Relaxed structures: Pm-3m BaSnO3(100) on P42/m PdS(001)

5 cells of BaSnO3(100) on 2 of PdS(001), with [02-1] along [110]; the film is strained by −1.1% and −1.1% in the plane and +0.9% along its normal. The learned potential PET-MAD placed the film on the substrate, for up to three pairs of terminations. DFT then relaxed up to 6 Å on each side of the interface, with the rest of the substrate held and the rest of the film rigid, and the same atoms of each slab alone.

The interface (25 Ba, 75 O, 56 Pd, 56 S and 25 Sn atoms), relaxed in r2SCAN+rVV10:
237
Lattice="6.4478 6.4478 0 -6.4478 6.4478 0 0 0 56" pbc="T T F"
Pd -2.421 5.807 6.834
Pd -3.042 3.174 7.248
Pd 3.247 3.256 7.193
S -0.838 4.191 7.256
S 2.305 5.372 7.423
S 4.331 7.507 7.523
S -4.455 5.189 7.551
Pd 0.211 6.353 7.585
Pd -0.005 0.051 7.651
S -1.879 7.766 7.704
S 1.319 1.99 7.81
S 1.331 8.425 7.815
S -1.201 10.928 7.808
Pd 0.001 3.245 9.249
Pd 0.03 9.654 9.331
Pd -3.1 4.891 9.429
Pd 3.51 4.945 9.393
Pd 3.013 7.947 9.425
Pd -3.446 8.016 9.449
S -1.254 4.435 10.822
S 1.186 2.03 10.874
S 1.229 8.422 10.899
S -1.199 10.885 10.892
Pd -0.014 6.425 11.032
Pd -6.44 6.451 11.056
S -4.461 5.212 11.216
S 1.987 5.209 11.17
S -1.981 7.683 11.209
S 4.48 7.674 11.206
Pd -1.661 3.022 12.696
Pd 1.661 3.426 12.696
Pd -3.224 6.448 12.696
Pd 3.224 6.448 12.696
Pd -1.661 9.47 12.696
Pd 1.661 9.874 12.696
S -4.464 5.201 14.211
S 1.984 5.201 14.211
S -1.984 7.695 14.211
S 4.464 7.695 14.211
Pd 0 0 14.35
Pd 0 6.448 14.35
S 1.247 1.984 14.488
S -1.247 4.464 14.488
S 1.247 8.431 14.488
S -1.247 10.912 14.488
Pd 0 3.224 16.003
Pd -3.022 4.787 16.003
Pd 3.426 4.787 16.003
Pd -3.426 8.108 16.003
Pd 3.022 8.108 16.003
Pd 0 9.672 16.003
S 1.247 1.984 17.518
S -1.247 4.464 17.518
S 1.247 8.431 17.518
S -1.247 10.912 17.518
Pd 0 0 17.657
Pd 0 6.448 17.657
S -4.464 5.201 17.796
S 1.984 5.201 17.796
S -1.984 7.695 17.796
S 4.464 7.695 17.796
Pd -1.661 3.022 19.311
Pd 1.661 3.426 19.311
Pd -3.224 6.448 19.311
Pd 3.224 6.448 19.311
Pd -1.661 9.47 19.311
Pd 1.661 9.874 19.311
S -4.464 5.201 20.826
S 1.984 5.201 20.826
S -1.984 7.695 20.826
S 4.464 7.695 20.826
Pd 0 0 20.965
Pd 0 6.448 20.965
S 1.247 1.984 21.104
S -1.247 4.464 21.104
S 1.247 8.431 21.104
S -1.247 10.912 21.104
Pd 0 3.224 22.619
Pd -3.022 4.787 22.619
Pd 3.426 4.787 22.619
Pd -3.426 8.108 22.619
Pd 3.022 8.108 22.619
Pd 0 9.672 22.619
S 1.252 1.991 24.113
S -1.248 4.466 24.141
S -1.222 10.926 24.119
Pd 0.01 6.44 24.229
S 1.261 8.44 24.169
Pd -6.424 6.453 24.275
S 1.993 5.226 24.388
S -1.984 7.641 24.386
S 4.493 7.719 24.382
S -4.46 5.178 24.464
Pd 1.593 3.458 25.849
Pd -1.416 9.387 25.835
Pd 3.296 6.421 25.892
Pd -1.585 2.995 25.953
Pd -3.19 6.396 25.964
Pd 1.658 9.897 26.042
S -1.821 7.633 27.392
S 4.545 7.608 27.354
S 2.159 5.204 27.503
S 1.338 1.96 27.58
S -4.389 5.175 27.566
Pd 0.031 12.817 27.611
Pd 0.167 6.431 27.713
S -0.983 10.659 27.736
S -1.096 4.398 27.854
S 1.387 8.495 27.942
Pd -3.045 9.528 28.08
Pd 3.4 8.452 29.03
Pd 0.569 3.397 29.09
O -1.4 2.156 30.337
O 2.414 3.501 30.43
Sn 0.603 9.289 30.43
Sn -1.954 4.253 30.483
Sn 5.885 6.663 30.48
Sn -3.196 8.02 30.518
O 2.639 9.782 30.473
O 0.049 4.75 30.598
Sn 2.031 5.52 30.561
O 3.962 6.015 30.579
O -2.602 6.11 30.632
O -5.149 7.451 30.611
O 1.28 7.346 30.718
O -1.305 8.702 30.656
O 0.127 11.235 30.669
O -1.914 4.108 32.537
Ba 0.676 2.858 32.613
Ba -4.5 5.444 32.575
O 2.006 5.385 32.596
Ba -0.613 6.763 32.584
O 5.828 6.792 32.559
Ba 3.26 8.027 32.596
O -3.22 8.087 32.58
O 0.709 9.318 32.563
Ba -1.867 10.602 32.579
Sn -1.899 4.162 34.644
O 0.031 4.811 34.638
O -2.543 6.093 34.631
Sn 5.838 6.74 34.646
O 1.334 7.378 34.647
O -1.249 8.663 34.649
Sn 0.686 9.315 34.635
O 0.028 11.251 34.637
O -1.245 2.233 34.66
O 2.605 3.509 34.682
Sn 1.976 5.444 34.657
O 3.908 6.097 34.66
O -5.12 7.37 34.652
Sn -3.188 8.03 34.65
O 2.621 9.965 34.656
Ba 0.684 2.87 36.719
O -1.895 4.16 36.719
Ba -4.474 5.449 36.719
O 1.974 5.449 36.719
Ba -0.606 6.739 36.719
O 5.842 6.739 36.719
O -3.185 8.028 36.719
Ba 3.263 8.028 36.719
O 0.684 9.318 36.719
Ba -1.895 10.607 36.719
O -1.25 2.225 38.799
O 2.618 3.515 38.799
Sn -1.895 4.16 38.799
O 0.039 4.804 38.799
Sn 1.974 5.449 38.799
O -2.54 6.094 38.799
O 3.908 6.094 38.799
Sn 5.842 6.739 38.799
O -5.119 7.383 38.799
O 1.329 7.383 38.799
Sn -3.185 8.028 38.799
O -1.25 8.673 38.799
Sn 0.684 9.318 38.799
O 2.618 9.963 38.799
O 0.039 11.252 38.799
Ba 0.684 2.87 40.879
O -1.895 4.16 40.879
Ba -4.474 5.449 40.879
O 1.974 5.449 40.879
Ba -0.606 6.739 40.879
O 5.842 6.739 40.879
O -3.185 8.028 40.879
Ba 3.263 8.028 40.879
O 0.684 9.318 40.879
Ba -1.895 10.607 40.879
O -1.25 2.225 42.959
O 2.618 3.515 42.959
Sn -1.895 4.16 42.959
O 0.039 4.804 42.959
Sn 1.974 5.449 42.959
O -2.54 6.094 42.959
O 3.908 6.094 42.959
Sn 5.842 6.739 42.959
O -5.119 7.383 42.959
O 1.329 7.383 42.959
Sn -3.185 8.028 42.959
O -1.25 8.673 42.959
Sn 0.684 9.318 42.959
O 2.618 9.963 42.959
O 0.039 11.252 42.959
Ba 0.684 2.868 45.008
O -1.894 4.159 45.034
Ba -4.474 5.447 45.008
O 1.975 5.449 45.034
Ba -0.606 6.736 45.008
O 5.843 6.738 45.034
O -3.184 8.028 45.034
Ba 3.263 8.026 45.008
O 0.685 9.318 45.034
Ba -1.895 10.605 45.008
O -1.252 2.224 47.098
O 2.616 3.514 47.098
Sn -1.895 4.159 47.119
O 0.039 4.804 47.098
Sn 1.973 5.449 47.119
O -2.542 6.093 47.098
O 3.907 6.094 47.098
Sn 5.842 6.738 47.119
O -5.12 7.384 47.098
O 1.327 7.383 47.098
Sn -3.185 8.028 47.119
O -1.251 8.673 47.098
Sn 0.684 9.318 47.119
O 2.618 9.963 47.098
O 0.037 11.251 47.098
Ba 0.686 2.869 49.064
Ba -4.472 5.448 49.064
Ba -0.604 6.738 49.064
Ba 3.265 8.027 49.064
Ba -1.893 10.606 49.064
O -1.896 4.159 49.17
O 1.972 5.448 49.17
O 5.841 6.738 49.17
O -3.186 8.027 49.17
O 0.683 9.317 49.17

The strained slab of Pm-3m BaSnO3(100) alone (25 Ba, 75 O and 25 Sn atoms), relaxed in r2SCAN+rVV10:
125
Lattice="6.4478 6.4478 0 -6.4478 6.4478 0 0 0 32" pbc="T T F"
O -1.223 2.233 6.679
O 2.646 3.523 6.679
Sn -1.867 4.167 6.708
O 0.067 4.812 6.68
Sn 2.001 5.457 6.708
O -2.512 6.102 6.679
O 3.936 6.102 6.68
Sn 5.87 6.747 6.708
O -5.092 7.392 6.68
O 1.357 7.391 6.679
Sn -3.157 8.036 6.708
O -1.223 8.681 6.679
Sn 0.712 9.326 6.708
O 2.646 9.97 6.68
O 0.067 11.26 6.68
Ba 0.712 2.878 8.695
O -1.868 4.168 8.738
Ba -4.446 5.457 8.695
O 2.002 5.457 8.738
Ba -0.577 6.746 8.696
O 5.87 6.747 8.738
O -3.157 8.037 8.738
Ba 3.291 8.036 8.695
O 0.711 9.326 8.738
Ba -1.867 10.615 8.695
O -1.222 2.234 10.807
O 2.646 3.524 10.807
Sn -1.867 4.168 10.816
O 0.067 4.814 10.806
Sn 2.002 5.458 10.816
O -2.512 6.103 10.807
O 3.936 6.103 10.807
Sn 5.87 6.747 10.816
O -5.091 7.392 10.806
O 1.357 7.392 10.807
Sn -3.157 8.037 10.816
O -1.223 8.682 10.807
Sn 0.712 9.327 10.816
O 2.646 9.971 10.807
O 0.067 11.261 10.807
Ba 0.712 2.879 12.883
O -1.867 4.169 12.883
Ba -4.446 5.458 12.883
O 2.002 5.458 12.883
Ba -0.578 6.748 12.883
O 5.87 6.748 12.883
O -3.157 8.038 12.883
Ba 3.291 8.038 12.883
O 0.712 9.327 12.883
Ba -1.867 10.617 12.883
O -1.222 2.235 14.963
O 2.646 3.524 14.963
Sn -1.867 4.169 14.963
O 0.067 4.814 14.963
Sn 2.002 5.458 14.963
O -2.512 6.103 14.963
O 3.936 6.103 14.963
Sn 5.87 6.748 14.963
O -5.091 7.393 14.963
O 1.357 7.393 14.963
Sn -3.157 8.038 14.963
O -1.222 8.682 14.963
Sn 0.712 9.327 14.963
O 2.646 9.972 14.963
O 0.067 11.262 14.963
Ba 0.712 2.879 17.043
O -1.867 4.169 17.043
Ba -4.446 5.458 17.043
O 2.002 5.458 17.043
Ba -0.578 6.748 17.043
O 5.87 6.748 17.043
O -3.157 8.038 17.043
Ba 3.291 8.038 17.043
O 0.712 9.327 17.043
Ba -1.867 10.617 17.043
O -1.222 2.235 19.123
O 2.646 3.524 19.123
Sn -1.867 4.169 19.123
O 0.067 4.814 19.123
Sn 2.002 5.458 19.123
O -2.512 6.103 19.123
O 3.936 6.103 19.123
Sn 5.87 6.748 19.123
O -5.091 7.393 19.123
O 1.357 7.393 19.123
Sn -3.157 8.038 19.123
O -1.222 8.682 19.123
Sn 0.712 9.327 19.123
O 2.646 9.972 19.123
O 0.067 11.262 19.123
Ba 0.712 2.877 21.172
O -1.866 4.169 21.198
Ba -4.447 5.456 21.172
O 2.003 5.458 21.198
Ba -0.578 6.746 21.172
O 5.871 6.748 21.198
O -3.156 8.037 21.198
Ba 3.291 8.035 21.172
O 0.713 9.327 21.198
Ba -1.867 10.615 21.172
O -1.225 2.234 23.262
O 2.644 3.523 23.262
Sn -1.867 4.169 23.283
O 0.067 4.814 23.262
Sn 2.001 5.458 23.283
O -2.514 6.103 23.262
O 3.935 6.104 23.262
Sn 5.87 6.748 23.283
O -5.092 7.393 23.262
O 1.355 7.392 23.262
Sn -3.157 8.037 23.283
O -1.223 8.683 23.262
Sn 0.712 9.327 23.283
O 2.646 9.972 23.262
O 0.065 11.261 23.262
Ba 0.714 2.878 25.228
Ba -4.444 5.458 25.228
Ba -0.576 6.747 25.228
Ba 3.293 8.037 25.228
Ba -1.865 10.616 25.228
O -1.868 4.168 25.335
O 2 5.458 25.335
O 5.869 6.748 25.335
O -3.158 8.037 25.335
O 0.711 9.327 25.335

The interface (25 Ba, 75 O, 56 Pd, 56 S and 25 Sn atoms), relaxed in r2SCAN+rVV10:
237
Lattice="6.4478 6.4478 0 -6.4478 6.4478 0 0 0 56" pbc="T T F"
Pd -2.421 5.807 6.714
Pd -3.042 3.174 7.129
Pd 3.247 3.256 7.073
S -0.838 4.191 7.136
S 2.305 5.372 7.303
S -4.455 5.189 7.431
S 4.331 7.507 7.403
Pd -0.005 0.051 7.532
Pd 0.211 6.353 7.465
S -1.879 7.766 7.584
S 1.319 1.99 7.69
S 1.331 8.425 7.695
S -1.201 10.928 7.688
Pd 0.001 3.245 9.129
Pd 0.03 9.654 9.212
Pd -3.1 4.891 9.309
Pd 3.51 4.945 9.273
Pd 3.013 7.947 9.305
Pd -3.446 8.016 9.329
S -1.254 4.435 10.702
S 1.186 2.03 10.754
S 1.229 8.422 10.78
S -1.199 10.885 10.772
Pd -0.014 6.425 10.912
Pd -6.44 6.451 10.936
S -4.461 5.212 11.097
S 1.987 5.209 11.05
S -1.981 7.683 11.089
S 4.48 7.674 11.086
Pd -1.661 3.022 12.576
Pd 1.661 3.426 12.576
Pd -3.224 6.448 12.576
Pd 3.224 6.448 12.576
Pd -1.661 9.47 12.576
Pd 1.661 9.874 12.576
S -4.464 5.201 14.091
S 1.984 5.201 14.091
S -1.984 7.695 14.091
S 4.464 7.695 14.091
Pd 0 0 14.23
Pd 0 6.448 14.23
S 1.247 1.984 14.369
S -1.247 4.464 14.369
S 1.247 8.431 14.369
S -1.247 10.912 14.369
Pd 0 3.224 15.884
Pd -3.022 4.787 15.884
Pd 3.426 4.787 15.884
Pd -3.426 8.108 15.884
Pd 3.022 8.108 15.884
Pd 0 9.672 15.884
S 1.247 1.984 17.399
S -1.247 4.464 17.399
S 1.247 8.431 17.399
S -1.247 10.912 17.399
Pd 0 0 17.538
Pd 0 6.448 17.538
S -4.464 5.201 17.676
S 1.984 5.201 17.676
S -1.984 7.695 17.676
S 4.464 7.695 17.676
Pd -1.661 3.022 19.191
Pd 1.661 3.426 19.191
Pd -3.224 6.448 19.191
Pd 3.224 6.448 19.191
Pd -1.661 9.47 19.191
Pd 1.661 9.874 19.191
S -4.464 5.201 20.706
S 1.984 5.201 20.706
S -1.984 7.695 20.706
S 4.464 7.695 20.706
Pd 0 0 20.845
Pd 0 6.448 20.845
S 1.247 1.984 20.984
S -1.247 4.464 20.984
S 1.247 8.431 20.984
S -1.247 10.912 20.984
Pd 0 3.224 22.499
Pd -3.022 4.787 22.499
Pd 3.426 4.787 22.499
Pd -3.426 8.108 22.499
Pd 3.022 8.108 22.499
Pd 0 9.672 22.499
S 1.235 1.949 23.987
S -1.251 4.492 23.988
S 1.254 8.45 24.043
S -1.236 10.888 24.038
Pd -0.021 6.473 24.131
S 1.942 5.199 24.205
S 4.481 7.686 24.231
Pd 0.014 12.864 24.157
S -2.017 7.678 24.349
S -4.448 5.186 24.374
Pd -1.654 3.034 25.737
Pd 1.527 3.458 25.707
Pd 3.228 6.41 25.698
Pd -1.509 9.415 25.838
Pd -3.267 6.455 25.923
Pd 1.655 9.871 25.906
S 1.992 5.175 27.241
S 4.409 7.657 27.183
Pd 6.393 6.409 27.414
S -1.987 7.735 27.431
S -4.498 5.19 27.473
Pd 0.028 6.414 27.473
S 1.182 2.11 27.571
S -1.28 4.453 27.555
S 1.216 8.445 27.748
S -1.086 10.749 27.749
Pd 3.225 3.33 28.093
Pd -0.435 2.875 28.918
Pd 3.038 7.768 28.934
O 3.453 3.595 30.735
O 2.056 7.497 30.707
Ba -0.454 8.793 30.677
O -0.471 2.085 30.76
Ba -3.118 3.903 30.755
Ba 0.931 5.034 30.792
Ba 4.9 6.031 30.798
O -1.738 6.262 30.777
Ba -4.234 7.496 30.765
O 0.884 11.42 30.818
O -1.05 4.267 32.718
Sn -0.432 2.336 32.822
O 1.492 2.993 32.752
Sn 3.439 3.625 32.786
O 2.817 5.587 32.757
Sn -1.687 6.228 32.8
O 0.259 6.864 32.804
Sn 2.182 7.529 32.804
O 4.093 8.156 32.782
O 1.526 9.439 32.802
O -1.068 10.72 32.822
Sn 0.875 11.374 32.841
O 0.22 0.415 32.894
O -3.633 5.579 32.867
O -2.36 8.152 32.86
O -0.428 2.377 34.889
Ba -2.992 3.641 34.895
O 3.423 3.654 34.875
Ba 0.877 4.93 34.89
O -1.675 6.193 34.879
Ba 4.733 6.209 34.896
Ba -4.281 7.507 34.889
O 2.175 7.5 34.884
Ba -0.42 8.791 34.882
O 0.869 11.35 34.9
O 0.228 0.412 36.957
Sn -0.416 2.347 36.957
O 1.518 2.992 36.957
Sn 3.452 3.636 36.957
O -1.061 4.281 36.957
O -3.64 5.571 36.957
O 2.807 5.571 36.957
Sn -1.706 6.215 36.957
O 0.228 6.86 36.957
Sn 2.163 7.505 36.957
O -2.351 8.15 36.957
O 4.097 8.15 36.957
O 1.518 9.439 36.957
O -1.061 10.729 36.957
Sn 0.873 11.374 36.957
O -0.416 2.347 39.037
Ba -2.996 3.636 39.037
O 3.452 3.636 39.037
Ba 0.873 4.926 39.037
O -1.706 6.215 39.037
Ba 4.742 6.215 39.037
Ba -4.285 7.505 39.037
O 2.163 7.505 39.037
Ba -0.416 8.795 39.037
O 0.873 11.374 39.037
O 0.228 0.412 41.117
Sn -0.416 2.347 41.117
O 1.518 2.992 41.117
Sn 3.452 3.636 41.117
O -1.061 4.281 41.117
O -3.64 5.571 41.117
O 2.807 5.571 41.117
Sn -1.706 6.215 41.117
O 0.228 6.86 41.117
Sn 2.163 7.505 41.117
O -2.351 8.15 41.117
O 4.097 8.15 41.117
O 1.518 9.439 41.117
O -1.061 10.729 41.117
Sn 0.873 11.374 41.117
O -0.416 2.347 43.197
Ba -2.996 3.636 43.197
O 3.452 3.636 43.197
Ba 0.873 4.926 43.197
O -1.706 6.215 43.197
Ba 4.742 6.215 43.197
Ba -4.285 7.505 43.197
O 2.163 7.505 43.197
Ba -0.416 8.795 43.197
O 0.873 11.374 43.197
O 0.228 0.411 45.27
Sn -0.419 2.345 45.267
O 1.514 2.994 45.269
Sn 3.45 3.634 45.267
O -1.062 4.28 45.27
O -3.644 5.574 45.269
O 2.807 5.57 45.27
Sn -1.709 6.213 45.267
O 0.225 6.863 45.269
Sn 2.16 7.503 45.267
O -2.352 8.149 45.27
O 4.093 8.153 45.269
O 1.517 9.438 45.27
O -1.065 10.732 45.269
Sn 0.87 11.372 45.267
O -0.417 2.347 47.344
O 3.451 3.636 47.344
O -1.707 6.215 47.344
O 2.162 7.505 47.344
O 0.872 11.374 47.344
Ba -2.997 3.635 47.393
Ba 0.871 4.924 47.393
Ba 4.74 6.214 47.393
Ba -4.287 7.503 47.393
Ba -0.418 8.793 47.393
O 0.225 0.411 49.416
Sn -0.416 2.346 49.385
O 1.516 2.997 49.413
Sn 3.453 3.636 49.385
O -1.065 4.28 49.416
O -3.642 5.576 49.413
O 2.804 5.569 49.416
Sn -1.705 6.215 49.385
O 0.226 6.866 49.413
Sn 2.163 7.505 49.385
O -2.354 8.148 49.416
O 4.095 8.155 49.413
O 1.515 9.438 49.416
O -1.063 10.734 49.413
Sn 0.874 11.373 49.385

The strained slab of Pm-3m BaSnO3(100) alone (25 Ba, 75 O and 25 Sn atoms), relaxed in r2SCAN+rVV10:
125
Lattice="6.4478 6.4478 0 -6.4478 6.4478 0 0 0 32" pbc="T T F"
O -0.475 2.306 6.665
O 3.394 3.596 6.665
O -1.764 6.175 6.665
O 2.105 7.464 6.665
O 0.815 11.333 6.665
Ba -3.053 3.595 6.779
Ba 0.816 4.885 6.779
Ba 4.685 6.174 6.779
Ba -4.342 7.464 6.779
Ba -0.473 8.753 6.779
O 0.171 0.371 8.741
Sn -0.474 2.306 8.713
O 1.46 2.951 8.741
Sn 3.395 3.595 8.713
O -1.119 4.24 8.741
O -3.698 5.53 8.741
O 2.75 5.53 8.741
Sn -1.763 6.175 8.713
O 0.171 6.819 8.741
Sn 2.105 7.464 8.713
O -2.408 8.109 8.741
O 4.04 8.109 8.741
O 1.46 9.399 8.741
O -1.119 10.688 8.741
Sn 0.816 11.333 8.713
O -0.474 2.307 10.805
Ba -3.053 3.596 10.822
O 3.395 3.596 10.805
Ba 0.816 4.885 10.822
O -1.763 6.175 10.805
Ba 4.685 6.175 10.822
Ba -4.342 7.464 10.822
O 2.105 7.465 10.805
Ba -0.474 8.754 10.822
O 0.816 11.334 10.805
O 0.171 0.373 12.877
Sn -0.473 2.307 12.877
O 1.461 2.952 12.877
Sn 3.395 3.597 12.877
O -1.118 4.241 12.877
O -3.697 5.531 12.877
O 2.75 5.531 12.877
Sn -1.763 6.176 12.877
O 0.171 6.821 12.877
Sn 2.106 7.465 12.877
O -2.408 8.11 12.877
O 4.04 8.11 12.877
O 1.461 9.4 12.877
O -1.118 10.689 12.877
Sn 0.816 11.334 12.877
O -0.473 2.307 14.957
Ba -3.053 3.597 14.957
O 3.395 3.597 14.957
Ba 0.816 4.886 14.957
O -1.763 6.176 14.957
Ba 4.685 6.176 14.957
Ba -4.342 7.465 14.957
O 2.106 7.465 14.957
Ba -0.474 8.755 14.957
O 0.816 11.334 14.957
O 0.171 0.373 17.037
Sn -0.473 2.307 17.037
O 1.461 2.952 17.037
Sn 3.395 3.597 17.037
O -1.118 4.241 17.037
O -3.697 5.531 17.037
O 2.75 5.531 17.037
Sn -1.763 6.176 17.037
O 0.171 6.821 17.037
Sn 2.106 7.465 17.037
O -2.408 8.11 17.037
O 4.04 8.11 17.037
O 1.461 9.4 17.037
O -1.118 10.689 17.037
Sn 0.816 11.334 17.037
O -0.473 2.307 19.117
Ba -3.053 3.597 19.117
O 3.395 3.597 19.117
Ba 0.816 4.886 19.117
O -1.763 6.176 19.117
Ba 4.685 6.176 19.117
Ba -4.342 7.465 19.117
O 2.106 7.465 19.117
Ba -0.474 8.755 19.117
O 0.816 11.334 19.117
O 0.171 0.372 21.19
Sn -0.476 2.305 21.187
O 1.457 2.955 21.189
Sn 3.393 3.595 21.187
O -1.119 4.24 21.19
O -3.701 5.534 21.189
O 2.75 5.53 21.19
Sn -1.766 6.174 21.187
O 0.168 6.823 21.189
Sn 2.103 7.463 21.187
O -2.409 8.109 21.19
O 4.036 8.113 21.189
O 1.46 9.399 21.19
O -1.122 10.692 21.189
Sn 0.813 11.332 21.187
O -0.474 2.307 23.265
Ba -3.054 3.595 23.313
O 3.394 3.597 23.265
Ba 0.814 4.885 23.313
O -1.764 6.176 23.265
Ba 4.683 6.174 23.313
Ba -4.344 7.464 23.313
O 2.105 7.465 23.265
Ba -0.475 8.753 23.313
O 0.815 11.334 23.265
O 0.168 0.371 25.336
Sn -0.473 2.307 25.305
O 1.459 2.957 25.333
Sn 3.396 3.596 25.305
O -1.121 4.24 25.336
O -3.699 5.536 25.333
O 2.747 5.529 25.336
Sn -1.762 6.175 25.305
O 0.169 6.826 25.333
Sn 2.106 7.465 25.305
O -2.411 8.109 25.336
O 4.038 8.115 25.333
O 1.458 9.398 25.336
O -1.12 10.694 25.333
Sn 0.817 11.334 25.305
